Relaxed point defects in Sr2DyRuO6 (P21/c)

Each is one defect in a periodic cell, named by the atoms that it adds and removes. Nearby atoms may have rearranged, and its site needn't be the most stable one. Unless it was free, the lattice is the bulk crystal's, which may come from another functional.

One O vacancy (Dy8O47Ru8Sr16, net moment 1 μB), relaxed in r2SCAN:
79
Lattice="-11.5327 0 -0.0074 -5.7229 -5.8073 8.166 -11.4458 0 16.332" pbc="T T T"
Sr -8.71 -0.207 2.027
Sr -2.918 -0.193 2.024
O -10.382 -1.569 3.749
O -4.632 -1.569 3.713
Dy -8.641 -2.885 4.074
Dy -2.884 -2.88 4.092
Ru -11.513 -0.004 4.079
O -13.062 -1.162 4.37
O -7.303 -1.153 4.38
Sr -5.867 -2.754 6.024
O -5.287 -0.169 5.996
O -11.1 -0.119 5.979
Sr -11.507 -2.746 6.079
O -8.99 -2.985 6.256
O -14.892 -2.92 6.282
O -12.777 -4.063 7.813
O -7.073 -4.083 7.864
O -7.381 -1.374 7.864
O -13.333 -1.248 7.863
Dy -11.487 0 8.15
Dy -17.258 -5.794 8.166
Dy -11.499 -5.806 8.181
Ru -14.375 -2.861 8.16
Ru -8.596 -2.912 8.171
O -10.137 -1.728 8.45
O -9.75 -4.465 8.472
O -15.592 -4.342 8.543
O -8.201 -2.818 10.08
O -14.02 -2.678 10.062
Sr -11.437 -3.07 10.205
Sr -8.628 -0.188 10.215
O -17.659 -5.7 10.343
Sr -17.254 -3.136 10.334
Sr -14.308 -0.062 10.311
O -11.922 -5.66 10.352
O -9.918 -4.654 11.952
O -15.679 -4.645 11.95
O -16.09 -1.57 11.98
O -10.326 -1.568 11.955
Ru -11.47 -5.805 12.245
Ru -17.238 -0.009 12.247
Dy -14.343 -2.902 12.255
Dy -8.602 -2.904 12.26
O -18.787 -1.173 12.53
O -18.359 -4.219 12.551
O -12.592 -4.233 12.596
O -13.008 -1.16 12.559
O -16.853 -0.074 14.155
O -11.046 -0.053 14.16
Sr -20.043 -5.576 14.256
Sr -14.314 -5.622 14.299
Sr -17.26 -2.691 14.286
Sr -11.512 -2.653 14.28
O -20.524 -2.994 14.428
O -14.739 -2.994 14.431
O -12.754 -4.069 16.024
O -18.526 -4.044 16.027
O -18.985 -1.318 16.031
O -13.186 -1.325 16.023
Dy -11.492 -5.71 16.287
Ru -20.094 -2.909 16.327
Ru -14.341 -2.891 16.334
O -21.205 -4.526 16.639
O -15.461 -4.483 16.634
O -21.648 -1.741 16.64
O -15.88 -1.736 16.622
O -19.681 -2.841 18.234
O -13.92 -2.816 18.238
Sr -22.939 -3.092 18.388
Sr -17.151 -3.118 18.354
O -23.298 -5.803 18.469
O -17.558 -5.738 18.5
O -21.436 -4.617 20.144
O -15.643 -4.633 20.125
Ru -17.178 -5.806 20.416
O -18.366 -4.257 20.663
O -24.13 -4.248 20.682
Sr -25.766 -5.601 22.435
Sr -20.04 -5.619 22.473
